Relaxed structures from a DFT study of an adatom of Ni on free-standing monolayer InSe

They can include metastable forms and reference structures, such as a clean host or a free molecule. Learned potentials proposed many of the starting structures, and made any amorphous part.

A slab (In72NiSe72, charge +1, net moment 1 μB), relaxed in r2SCAN+rVV10:
145
Lattice="24.0428 0 0 -12.0214 20.8217 0 0 0 21" pbc="T T F"
Se 0 2.313 7.751
Se 4.026 2.308 7.781
Se 8.021 2.313 7.801
Se 12.02 2.312 7.804
Se 16.011 2.304 7.783
Se 20.042 2.309 7.751
Se -2.002 5.811 7.767
Se 2.009 5.804 7.781
Se 6.018 5.788 7.797
Se 10.022 5.785 7.807
Se 14.024 5.786 7.805
Se 18.032 5.801 7.789
Se -4.008 9.263 7.802
Se 0 9.266 7.798
Se 4.01 9.26 7.801
Se 8.017 9.256 7.807
Se 12.024 9.255 7.81
Se 16.028 9.256 7.81
Se -6.01 12.724 7.807
Se -2.005 12.727 7.806
Se 2 12.726 7.804
Se 6.009 12.723 7.804
Se 10.019 12.722 7.804
Se 14.026 12.723 7.81
Se -8.007 16.188 7.8
Se -4.006 16.192 7.806
Se -0.005 16.192 7.805
Se 3.996 16.189 7.797
Se 7.998 16.184 7.784
Se 12.033 16.186 7.789
Se -9.993 19.651 7.767
Se -6 19.659 7.797
Se -2.003 19.661 7.803
Se 1.994 19.658 7.798
Se 5.99 19.652 7.773
Se 10.018 19.672 7.752
In -2 3.492 8.99
In 2.013 3.477 8.997
In 18.029 3.469 8.995
In 10.013 17.349 8.999
In -12 20.812 8.991
In 7.998 20.811 9
In 8.021 0 9.078
In 12.016 -0.001 9.079
In 6.025 3.478 9.071
In 10.02 3.473 9.083
In 14.015 3.475 9.077
In 4.021 6.949 9.071
In 8.021 6.944 9.082
In 12.02 6.943 9.086
In 16.02 6.946 9.081
In -4.006 6.954 9.067
In 0.004 6.956 9.061
In -6.013 10.415 9.084
In -2.004 10.418 9.081
In 2.007 10.415 9.079
In 6.014 10.411 9.082
In 10.019 10.408 9.085
In 14.024 10.41 9.089
In -8.011 13.877 9.084
In -4.007 13.881 9.085
In -0.002 13.881 9.084
In 4.003 13.877 9.079
In 8.013 13.87 9.077
In 12.021 13.872 9.081
In -10.005 17.344 9.066
In -6.005 17.348 9.08
In -2.005 17.35 9.084
In 1.995 17.346 9.079
In 5.996 17.34 9.065
In -7.998 20.817 9.06
In 3.991 20.814 9.064
In 4.024 -0.001 11.846
In 2.056 3.504 11.779
In 17.979 3.486 11.778
In -2.03 3.555 11.773
In 0.007 6.955 11.847
In 10 17.304 11.783
In -11.956 20.758 11.773
In 7.938 20.78 11.781
In 8.018 0.001 11.864
In 12.015 -0.002 11.865
In 6.024 3.479 11.857
In 10.019 3.473 11.869
In 14.016 3.474 11.864
In 4.022 6.949 11.858
In 8.021 6.944 11.868
In 12.022 6.943 11.872
In 16.024 6.94 11.868
In -4.008 6.951 11.854
In -6.012 10.413 11.869
In -2.004 10.414 11.866
In 2.006 10.413 11.864
In 6.014 10.411 11.869
In 10.02 10.41 11.872
In 14.023 10.411 11.876
In -8.013 13.878 11.869
In -4.009 13.88 11.871
In -0.003 13.879 11.87
In 4.002 13.876 11.865
In 8.013 13.872 11.864
In 12.017 13.88 11.868
In -10.009 17.344 11.853
In 1.995 17.347 11.865
In 5.993 17.336 11.851
In -6.009 17.35 11.866
In -2.007 17.35 11.869
In 3.988 20.813 11.851
Ni 22.139 1.218 13.069
Se 3.989 2.32 13.113
Se 8.011 2.314 13.142
Se 12.025 2.311 13.144
Se 16.049 2.312 13.12
Se 18.049 5.748 13.119
Se -1.996 5.781 13.136
Se 2.001 5.769 13.115
Se 6.012 5.784 13.14
Se 10.02 5.784 13.147
Se 14.029 5.78 13.147
Se -4.007 9.246 13.142
Se 0.001 9.248 13.139
Se 16.033 9.247 13.147
Se 4.006 9.252 13.142
Se 8.015 9.256 13.147
Se -6.013 12.723 13.149
Se -2.006 12.721 13.147
Se 2.002 12.721 13.145
Se 6.011 12.729 13.143
Se 10.017 12.73 13.146
Se 14.02 12.733 13.147
Se -8.021 16.198 13.142
Se -4.012 16.195 13.146
Se -0.003 16.193 13.146
Se 4.005 16.193 13.141
Se 8.021 16.211 13.123
Se 11.997 16.229 13.118
Se -10.013 19.669 13.135
Se -6.014 19.669 13.138
Se -2.006 19.665 13.145
Se 2.002 19.664 13.14
Se 6.002 19.658 13.133
Se 0.068 2.348 13.249
Se 20.017 2.294 13.188
Se 12.022 9.254 13.151
Se 9.995 19.662 13.189

A slab (In72NiSe72, charge +1, net moment 1 μB), relaxed in rev-vdW-DF2:
145
Lattice="24.2958 0 0 -12.1479 21.0408 0 0 0 21" pbc="T T F"
Se 0.002 2.339 7.698
Se 4.07 2.334 7.741
Se 16.179 2.329 7.745
Se 20.252 2.332 7.693
Se -2.022 5.879 7.716
Se 2.032 5.864 7.741
Se 8.082 16.354 7.745
Se -10.092 19.856 7.716
Se 6.046 19.856 7.721
Se 10.121 19.879 7.694
Se 8.106 2.339 7.761
Se 12.147 2.338 7.764
Se 10.129 5.847 7.769
Se 14.173 5.847 7.767
Se 6.083 5.85 7.757
Se 18.222 5.861 7.752
Se -4.051 9.36 7.761
Se 0.001 9.362 7.756
Se 4.054 9.357 7.761
Se 8.103 9.355 7.769
Se 12.151 9.353 7.774
Se 16.196 9.352 7.774
Se -6.075 12.858 7.768
Se -2.028 12.86 7.764
Se 2.022 12.858 7.761
Se 6.074 12.858 7.764
Se 10.126 12.857 7.767
Se 14.173 12.857 7.774
Se -8.093 16.359 7.761
Se -4.049 16.362 7.764
Se -0.007 16.361 7.762
Se 4.037 16.357 7.753
Se 12.162 16.357 7.753
Se -6.064 19.867 7.756
Se -2.026 19.869 7.761
Se 2.011 19.865 7.753
In -2.023 3.532 8.943
In -12.125 21.03 8.944
In 2.034 3.512 8.97
In 6.09 3.516 9.046
In 18.224 3.5 8.964
In -4.045 7.027 9.041
In 0.005 7.029 9.033
In 4.066 7.023 9.046
In -10.109 17.531 9.041
In 2.015 17.528 9.049
In 6.055 17.523 9.035
In 10.119 17.538 8.964
In -8.083 21.037 9.033
In 4.031 21.03 9.035
In 8.078 21.029 8.956
In 8.104 0.001 9.052
In 12.141 -0.001 9.052
In 10.126 3.51 9.058
In 14.162 3.511 9.053
In 8.106 7.018 9.057
In 12.148 7.017 9.062
In 16.19 7.018 9.059
In -6.076 10.524 9.06
In -2.024 10.527 9.053
In 2.029 10.525 9.052
In 6.078 10.521 9.058
In 10.126 10.519 9.063
In 14.172 10.52 9.067
In -8.096 14.024 9.06
In -4.05 14.027 9.058
In -0.002 14.026 9.055
In 4.045 14.022 9.052
In 8.098 14.016 9.053
In 12.148 14.019 9.059
In -6.068 17.531 9.053
In -2.027 17.533 9.055
In -2.062 3.588 11.749
In -12.097 20.967 11.75
In 4.06 0.003 11.841
In 2.058 3.526 11.776
In 18.195 3.506 11.773
In 0.008 7.021 11.841
In 6.053 17.52 11.842
In 10.109 17.512 11.773
In 4.027 21.029 11.842
In 8.016 20.993 11.755
In 8.1 0.002 11.859
In 12.139 -0.002 11.859
In 6.087 3.517 11.854
In 10.127 3.51 11.866
In 14.169 3.51 11.862
In -4.045 7.018 11.85
In 4.065 7.019 11.854
In 8.107 7.018 11.865
In 12.15 7.016 11.871
In 16.197 7.007 11.868
In -6.075 10.521 11.867
In -2.024 10.521 11.86
In 2.027 10.52 11.859
In 6.079 10.522 11.866
In 10.127 10.521 11.871
In 14.172 10.52 11.876
In -8.098 14.026 11.867
In -4.051 14.026 11.866
In -0.003 14.024 11.863
In 4.043 14.02 11.859
In 8.099 14.023 11.862
In 12.142 14.03 11.868
In -10.117 17.535 11.85
In -6.073 17.534 11.86
In -2.029 17.533 11.863
In 2.015 17.528 11.857
Ni 22.438 1.266 12.997
Se 4.031 2.346 13.12
Se 16.228 2.333 13.125
Se -2.014 5.827 13.143
Se 2.023 5.825 13.12
Se 18.247 5.798 13.128
Se 0 9.34 13.146
Se 4.045 16.362 13.147
Se 8.109 16.394 13.125
Se 12.12 16.41 13.128
Se -10.133 19.89 13.143
Se -6.083 19.878 13.146
Se 2.019 19.87 13.147
Se 6.06 19.864 13.135
Se 8.096 2.339 13.152
Se 12.155 2.335 13.153
Se 20.255 2.275 13.199
Se 6.077 5.846 13.152
Se 10.127 5.845 13.159
Se 14.179 5.839 13.16
Se -4.047 9.34 13.152
Se 4.049 9.348 13.152
Se 16.204 9.341 13.16
Se 8.101 9.354 13.159
Se 12.149 9.352 13.165
Se -6.076 12.857 13.159
Se -2.027 12.853 13.155
Se 2.022 12.853 13.153
Se 6.075 12.866 13.154
Se 10.122 12.867 13.16
Se 14.167 12.87 13.16
Se -8.107 16.373 13.152
Se -4.055 16.366 13.155
Se -0.004 16.362 13.152
Se -2.03 19.872 13.153
Se 10.073 19.911 13.2
Se 0.078 2.382 13.307

A slab (In72NiSe72), relaxed in r2SCAN+rVV10:
145
Lattice="24.0428 0 0 -12.0214 20.8217 0 0 0 21" pbc="T T F"
Se 0 2.499 7.587
Se -9.905 19.598 7.571
Se 9.905 19.597 7.573
Se 3.984 2.322 7.825
Se 8.009 2.313 7.807
Se 12.021 2.311 7.817
Se 16.034 2.313 7.808
Se 20.059 2.321 7.827
Se -2.009 5.791 7.841
Se 2.009 5.79 7.841
Se 6.01 5.781 7.798
Se 10.017 5.778 7.808
Se 14.025 5.778 7.808
Se 18.032 5.781 7.797
Se 8.01 9.247 7.806
Se 12.021 9.246 7.804
Se 16.033 9.247 7.805
Se -4.006 9.261 7.8
Se 0 9.264 7.801
Se 4.006 9.261 7.801
Se -6.008 12.722 7.804
Se -2.002 12.728 7.809
Se 2.003 12.728 7.809
Se 6.009 12.722 7.807
Se 10.013 12.714 7.796
Se 14.03 12.714 7.795
Se -7.994 16.173 7.772
Se -3.998 16.195 7.798
Se 0.001 16.2 7.81
Se 3.999 16.195 7.8
Se 7.995 16.173 7.777
Se 12.02 16.185 7.824
Se -6.006 19.669 7.82
Se -2.003 19.669 7.813
Se 2.004 19.669 7.814
Se 6.007 19.669 7.824
In -0.001 0.067 8.524
In -10.002 17.38 9.029
In 10.002 17.38 9.033
In -8.058 20.8 9.042
In 8.059 20.8 9.045
In 8.018 0.005 9.09
In 16.025 0.005 9.093
In -1.965 3.464 9.096
In 1.965 3.463 9.097
In 6.007 3.472 9.081
In 10.013 3.467 9.087
In 14.029 3.467 9.087
In 18.035 3.474 9.081
In 8.011 6.933 9.081
In 12.021 6.934 9.083
In 16.031 6.933 9.08
In 0 6.964 9.096
In 4.023 6.954 9.085
In 20.019 6.955 9.084
In -6.009 10.41 9.08
In -2.003 10.413 9.083
In 2.003 10.414 9.084
In 6.009 10.41 9.082
In 10.016 10.402 9.077
In 14.027 10.402 9.076
In -8.014 13.879 9.073
In -4.007 13.884 9.079
In 0 13.886 9.084
In 4.008 13.884 9.081
In 8.015 13.879 9.076
In 12.021 13.854 9.072
In -6.011 17.338 9.065
In 6.012 17.338 9.069
In -2.004 17.353 9.085
In 2.005 17.354 9.086
In 0 20.819 9.093
In 12.022 19.721 11.027
In 3.921 0 11.844
In 20.124 0.003 11.846
In -6.019 17.347 11.848
In 10.032 17.324 11.846
In 14.013 17.317 11.842
In 7.997 0.003 11.872
In 16.048 0.003 11.874
In -1.931 3.433 11.896
In 1.925 3.43 11.898
In 6.001 3.472 11.863
In 10.012 3.463 11.873
In 14.031 3.463 11.873
In 18.04 3.472 11.863
In 8.01 6.93 11.867
In 12.021 6.93 11.867
In 16.032 6.93 11.866
In -0.001 6.96 11.876
In 4.018 6.953 11.864
In 20.025 6.954 11.864
In -6.01 10.413 11.865
In -2.003 10.417 11.87
In 2.004 10.417 11.87
In 6.01 10.413 11.866
In 10.012 10.393 11.862
In 14.03 10.394 11.861
In 12.021 13.821 11.851
In -4.009 13.889 11.864
In 0.001 13.889 11.869
In 4.01 13.889 11.866
In 8.019 13.88 11.861
In 16.026 13.878 11.858
In 6.02 17.348 11.852
In -2.007 17.356 11.87
In 2.008 17.356 11.871
In 0.001 20.817 11.879
Ni 0.008 0.232 13.149
Se 3.985 2.306 13.112
Se 8 2.314 13.148
Se 12.021 2.312 13.147
Se 16.042 2.315 13.149
Se 20.056 2.309 13.115
Se -2.016 5.795 13.113
Se 2.014 5.793 13.113
Se 6.008 5.779 13.148
Se 10.016 5.779 13.144
Se 14.026 5.779 13.144
Se 18.034 5.78 13.146
Se 8.009 9.244 13.14
Se 12.022 9.246 13.138
Se 16.034 9.245 13.139
Se -4.009 9.265 13.146
Se 4.009 9.264 13.147
Se -6.014 12.729 13.137
Se -2.006 12.734 13.141
Se 2.007 12.734 13.142
Se 6.015 12.729 13.139
Se 10.01 12.705 13.141
Se 14.033 12.705 13.139
Se 12.022 16.141 13.109
Se -8.015 16.192 13.14
Se -4.017 16.204 13.139
Se 0 16.203 13.145
Se 4.017 16.204 13.142
Se 8.017 16.194 13.143
Se -6.066 19.672 13.099
Se -2.016 19.668 13.148
Se 2.017 19.668 13.149
Se 6.068 19.673 13.102
Se 0 9.272 13.154
Se -10.078 19.661 13.199
Se 10.084 19.67 13.2
Se -0.006 2.523 13.429

A slab (In72NiSe72), relaxed in rev-vdW-DF2:
145
Lattice="24.2958 0 0 -12.1479 21.0408 0 0 0 21" pbc="T T F"
Se 0.001 2.317 7.732
Se 4.023 2.319 7.731
Se 12.132 2.325 7.748
Se 16.184 2.325 7.746
Se 10.107 5.829 7.745
Se 14.158 5.83 7.743
Se 18.209 5.829 7.741
Se 2.011 5.853 7.72
Se -4.062 9.336 7.741
Se -0.014 9.339 7.745
Se 4.036 9.339 7.745
Se 8.084 9.334 7.744
Se 12.133 9.337 7.74
Se 16.184 9.337 7.739
Se -6.087 12.846 7.738
Se -2.038 12.844 7.741
Se 2.011 12.844 7.741
Se 6.06 12.843 7.741
Se 10.109 12.845 7.739
Se 14.158 12.846 7.734
Se 8.082 16.35 7.741
Se -8.106 16.355 7.738
Se -4.06 16.351 7.741
Se -0.013 16.351 7.74
Se 4.034 16.351 7.74
Se 12.128 16.354 7.74
Se -6.068 19.849 7.715
Se 10.088 19.848 7.71
Se -10.138 19.879 7.726
Se -2.036 19.86 7.745
Se 2.01 19.86 7.744
Se 6.057 19.859 7.744
Se 8.084 2.321 7.755
Se 20.233 2.32 7.751
Se -2.034 5.833 7.751
Se 6.056 5.831 7.755
In 2.012 3.521 9.017
In 6.042 3.482 9.017
In 10.11 3.495 9.042
In 14.159 3.493 9.035
In 18.207 3.496 9.038
In 22.274 3.483 9.012
In -0.007 7.003 9.039
In 4.028 7.004 9.04
In 8.087 6.999 9.04
In 12.133 6.999 9.031
In 16.184 7 9.029
In 20.23 7 9.036
In -2.039 10.507 9.032
In 2.011 10.508 9.033
In 6.061 10.507 9.033
In 10.109 10.507 9.03
In 14.159 10.508 9.026
In 18.209 10.507 9.028
In -4.063 14.013 9.029
In -0.014 14.013 9.03
In 4.035 14.013 9.03
In 8.084 14.012 9.029
In 12.135 14.013 9.028
In 16.182 14.013 9.027
In -6.082 17.525 9.031
In -2.036 17.52 9.031
In 2.011 17.521 9.031
In 6.058 17.519 9.03
In 10.102 17.527 9.03
In 14.159 17.54 8.996
In -8.088 21.015 9.012
In -4.064 21.018 9.039
In -0.012 21.028 9.036
In 4.034 21.028 9.035
In 8.086 21.018 9.035
In 12.107 21.013 9.013
In -2.002 3.47 11.819
In 2.013 3.517 11.823
In 6.021 3.469 11.825
In 10.103 3.494 11.848
In 14.159 3.493 11.842
In 18.214 3.495 11.844
In -0.009 6.993 11.848
In 4.031 6.995 11.848
In 8.083 6.994 11.846
In 12.133 7 11.838
In 16.184 7 11.836
In 20.234 6.995 11.842
In -2.039 10.506 11.838
In 2.011 10.505 11.839
In 6.061 10.507 11.839
In 10.109 10.507 11.837
In 14.159 10.509 11.832
In 18.209 10.508 11.835
In -4.065 14.015 11.835
In -0.014 14.013 11.837
In 4.035 14.013 11.837
In 8.086 14.014 11.836
In 12.138 14.018 11.834
In 16.18 14.018 11.833
In -6.092 17.53 11.84
In -2.039 17.521 11.837
In 2.011 17.521 11.837
In 6.06 17.52 11.836
In 10.112 17.529 11.839
In -10.137 17.563 11.803
In -8.087 21.017 11.82
In -4.07 21.025 11.848
In -0.014 21.028 11.842
In 4.036 21.028 11.841
In 8.092 21.026 11.845
In 12.106 21.014 11.822
Ni 1.998 1.14 12.886
Se 8.067 2.328 13.123
Se 12.132 2.325 13.132
Se 16.186 2.325 13.131
Se 20.249 2.329 13.119
Se -2.036 5.813 13.117
Se 2.012 5.826 13.145
Se 6.056 5.813 13.122
Se 10.112 5.833 13.135
Se 14.159 5.833 13.127
Se 18.206 5.833 13.131
Se -4.064 9.337 13.126
Se -0.015 9.337 13.128
Se 4.036 9.338 13.129
Se 8.085 9.337 13.128
Se 12.136 9.34 13.124
Se 16.183 9.34 13.123
Se -6.091 12.848 13.123
Se -2.04 12.845 13.125
Se 2.01 12.844 13.127
Se 6.061 12.846 13.126
Se 10.112 12.848 13.124
Se 14.159 12.846 13.123
Se -8.128 16.363 13.107
Se -4.066 16.354 13.124
Se -0.014 16.351 13.126
Se 4.036 16.351 13.126
Se 8.088 16.353 13.124
Se 12.149 16.365 13.108
Se -6.093 19.861 13.144
Se -2.039 19.857 13.13
Se 2.012 19.858 13.129
Se 6.062 19.858 13.128
Se 10.114 19.861 13.145
Se 4.053 2.341 13.29
Se -0.035 2.355 13.287
Se -10.129 19.818 13.278

A slab (In72NiSe72, charge -1, net moment 1 μB), relaxed in r2SCAN+rVV10:
145
Lattice="24.0428 0 0 -12.0214 20.8217 0 0 0 21" pbc="T T F"
Se 0 2.634 7.533
Se -9.986 19.639 7.824
Se 9.988 19.64 7.825
Se 3.987 2.313 7.939
Se 8.007 2.309 7.94
Se 16.033 2.309 7.939
Se 20.053 2.314 7.936
Se 2.026 5.849 7.918
Se 6.015 5.787 7.921
Se 10.019 5.778 7.945
Se 14.022 5.779 7.944
Se 18.026 5.788 7.918
Se -2.027 5.852 7.917
Se -4.017 9.288 7.924
Se 0 9.3 7.913
Se 4.017 9.286 7.927
Se 8.014 9.252 7.948
Se 16.027 9.253 7.946
Se -2.006 12.745 7.945
Se 2.007 12.745 7.945
Se -7.999 16.178 7.901
Se 0 16.208 7.95
Se 8.001 16.179 7.904
Se 12.02 2.31 7.953
Se 12.02 9.252 7.955
Se -6.019 12.735 7.961
Se 6.02 12.735 7.963
Se 10.012 12.721 7.964
Se 14.03 12.722 7.963
Se -4.007 16.204 7.956
Se 4.008 16.204 7.957
Se 12.02 16.19 8.026
Se -6.016 19.662 7.971
Se -2.005 19.67 7.952
Se 2.006 19.671 7.952
Se 6.017 19.663 7.971
In 0.001 0.366 8.932
In -1.934 3.492 9.123
In 1.931 3.49 9.128
In 16.041 -0.002 9.228
In 5.989 3.47 9.199
In 10.007 3.463 9.22
In 14.034 3.463 9.219
In 18.051 3.471 9.196
In 8.009 6.934 9.214
In 12.02 6.935 9.222
In 16.032 6.934 9.212
In 0 6.981 9.18
In 4.026 6.972 9.201
In 20.014 6.973 9.198
In -6.015 10.421 9.221
In -2.007 10.426 9.207
In 2.007 10.426 9.208
In 6.015 10.421 9.224
In 10.013 10.41 9.229
In 14.028 10.411 9.228
In -8.02 13.918 9.231
In -4.013 13.892 9.226
In 0 13.894 9.221
In 4.013 13.893 9.227
In 8.021 13.919 9.233
In 12.021 13.866 9.248
In -6.044 17.334 9.221
In 6.044 17.335 9.222
In -10.008 17.405 9.237
In -2.007 17.358 9.227
In 2.007 17.358 9.228
In 10.009 17.407 9.241
In -8.085 20.795 9.195
In -4.019 20.82 9.228
In 0 20.817 9.229
In 8.085 20.797 9.193
In 12.026 19.441 11.078
In -1.904 3.403 11.93
In 1.892 3.396 11.936
In 5.981 3.459 11.98
In 10.003 3.456 12.005
In 14.037 3.456 12.004
In 18.057 3.461 11.977
In -0.001 6.948 11.96
In 4.007 6.938 11.978
In 8.001 6.922 11.999
In 12.02 6.927 12.005
In 16.038 6.923 11.997
In 20.032 6.941 11.975
In -6.005 10.4 12.003
In -2.003 10.41 11.993
In 2.002 10.41 11.994
In 6.004 10.4 12.006
In 10.007 10.393 12.013
In 14.034 10.393 12.011
In 12.021 13.822 12.024
In -8.008 13.886 12.022
In -4.008 13.884 12.01
In 0.001 13.887 12.006
In 4.009 13.886 12.011
In 8.01 13.89 12.024
In -9.969 17.282 12.04
In -6.035 17.332 12.012
In 6.038 17.335 12.013
In 9.974 17.293 12.045
In -2.005 17.356 12.01
In 2.007 17.356 12.011
In -8.128 20.794 11.991
In -4.037 20.814 12.009
In 0.001 20.814 12.014
In 4.04 20.815 12.009
In 8.132 20.8 11.99
Ni 0.02 0.154 13.13
Se 3.952 2.317 13.208
Se 20.085 2.322 13.208
Se -2.006 5.764 13.188
Se 2 5.76 13.188
Se -6.062 19.667 13.249
Se 6.066 19.67 13.249
Se 7.988 2.313 13.274
Se 12.021 2.313 13.278
Se 16.052 2.315 13.273
Se 5.997 5.769 13.268
Se 10.012 5.773 13.276
Se 14.029 5.773 13.275
Se 18.043 5.771 13.265
Se -3.999 9.247 13.272
Se 3.998 9.246 13.273
Se 8.003 9.231 13.282
Se 12.021 9.238 13.281
Se 16.039 9.232 13.279
Se 0 9.252 13.263
Se -6.001 12.707 13.282
Se -2 12.722 13.276
Se 2.001 12.723 13.277
Se 6.002 12.709 13.283
Se 9.999 12.692 13.299
Se 14.044 12.692 13.298
Se 12.022 16.13 13.273
Se -4.003 16.198 13.283
Se 0.001 16.199 13.285
Se 4.006 16.2 13.283
Se -2.015 19.67 13.285
Se 2.018 19.671 13.285
Se -7.959 16.147 13.378
Se 7.964 16.153 13.378
Se -10.056 19.63 13.38
Se 10.072 19.65 13.373
Se -0.011 2.46 13.467

A slab (In72NiSe72, charge -1, net moment 1 μB), relaxed in rev-vdW-DF2:
145
Lattice="24.2958 0 0 -12.1479 21.0408 0 0 0 21" pbc="T T F"
Se -0.014 2.326 7.728
Se 4.055 2.327 7.749
Se 20.261 2.325 7.726
Se -2.023 5.864 7.719
Se -10.099 19.853 7.709
Se 6.053 19.854 7.719
Se 10.123 19.883 7.729
Se 8.101 2.332 7.753
Se 12.151 2.332 7.755
Se 16.196 2.327 7.754
Se 2.023 5.845 7.752
Se 6.075 5.839 7.751
Se 10.125 5.838 7.754
Se 14.175 5.839 7.751
Se 18.227 5.843 7.755
Se 0.003 9.349 7.757
Se 4.051 9.346 7.756
Se 8.1 9.346 7.755
Se 12.15 9.346 7.754
Se 16.2 9.345 7.755
Se -4.048 9.35 7.755
Se -6.071 12.852 7.756
Se -2.022 12.853 7.756
Se 2.027 12.852 7.757
Se 6.076 12.853 7.756
Se 10.125 12.853 7.751
Se 14.175 12.852 7.754
Se -8.093 16.355 7.752
Se -4.044 16.357 7.755
Se 0.001 16.357 7.757
Se 4.049 16.356 7.757
Se 8.094 16.359 7.753
Se 12.156 16.359 7.75
Se -6.066 19.864 7.751
Se -2.022 19.865 7.755
Se 2.021 19.864 7.754
In -2.026 3.528 9.012
In 2.01 3.491 9.006
In 6.076 3.502 9.042
In 10.125 3.501 9.044
In 14.174 3.503 9.045
In 18.241 3.49 9.011
In -4.04 7.011 9.041
In -0.007 7.009 9.042
In 4.052 7.007 9.045
In 8.1 7.007 9.042
In 12.15 7.007 9.042
In 16.197 7.007 9.045
In -6.073 10.515 9.045
In -2.023 10.516 9.045
In 2.028 10.515 9.047
In 6.075 10.515 9.046
In 10.125 10.516 9.042
In 14.175 10.514 9.044
In -8.096 14.019 9.044
In -4.047 14.021 9.046
In 0.003 14.021 9.047
In 4.051 14.02 9.047
In 8.101 14.02 9.046
In 12.149 14.02 9.043
In -10.114 17.535 9.035
In -6.069 17.526 9.041
In -2.022 17.528 9.046
In 2.025 17.527 9.045
In 6.07 17.535 9.042
In 10.125 17.547 9.007
In -12.12 21.02 9.009
In -8.099 21.026 9.034
In -4.046 21.035 9.043
In 0.001 21.035 9.045
In 4.051 21.026 9.041
In 8.075 21.023 9.012
In -2.026 3.528 11.823
In 1.992 3.476 11.815
In 18.264 3.477 11.821
In -10.123 17.535 11.847
In -6.072 17.528 11.85
In 10.13 17.573 11.817
In -12.12 21.02 11.819
In -8.105 21.034 11.846
In 8.075 21.024 11.823
In 6.071 3.5 11.851
In 10.126 3.5 11.854
In 14.18 3.502 11.853
In -4.043 7.003 11.852
In -0.004 6.997 11.854
In 4.047 7.001 11.854
In 8.099 7.007 11.851
In 12.15 7.007 11.851
In 16.201 7.002 11.853
In -6.073 10.514 11.854
In -2.023 10.513 11.854
In 2.027 10.513 11.856
In 6.075 10.515 11.855
In 10.125 10.516 11.851
In 14.176 10.514 11.853
In -8.098 14.022 11.852
In -4.047 14.021 11.855
In 0.003 14.02 11.856
In 4.053 14.022 11.855
In 8.104 14.028 11.854
In 12.148 14.026 11.852
In -2.022 17.528 11.855
In 2.028 17.529 11.854
In 6.082 17.538 11.854
In -4.049 21.036 11.852
In 0.002 21.036 11.854
In 4.057 21.034 11.852
Ni 22.278 1.162 12.886
Se 4.034 2.335 13.121
Se 8.097 2.332 13.14
Se 12.153 2.333 13.142
Se 16.219 2.338 13.123
Se 2.022 5.814 13.123
Se 6.076 5.837 13.141
Se 10.125 5.839 13.14
Se 14.174 5.839 13.143
Se 18.229 5.818 13.123
Se -4.048 9.342 13.141
Se 0.002 9.339 13.14
Se 4.051 9.341 13.143
Se 8.101 9.345 13.141
Se 12.149 9.346 13.14
Se 16.2 9.342 13.142
Se -6.074 12.853 13.143
Se -2.023 12.851 13.144
Se 2.028 12.851 13.145
Se 6.079 12.855 13.143
Se 10.126 12.853 13.141
Se 14.173 12.855 13.14
Se -8.1 16.363 13.137
Se -4.048 16.36 13.142
Se 0.003 16.36 13.144
Se 4.056 16.363 13.14
Se 8.119 16.376 13.124
Se 12.138 16.373 13.122
Se -10.129 19.87 13.147
Se -6.078 19.867 13.135
Se -2.024 19.867 13.143
Se 2.028 19.868 13.14
Se -2.026 5.83 13.152
Se 6.08 19.873 13.151
Se 20.221 2.347 13.291
Se 0.028 2.355 13.281
Se 10.115 19.833 13.282
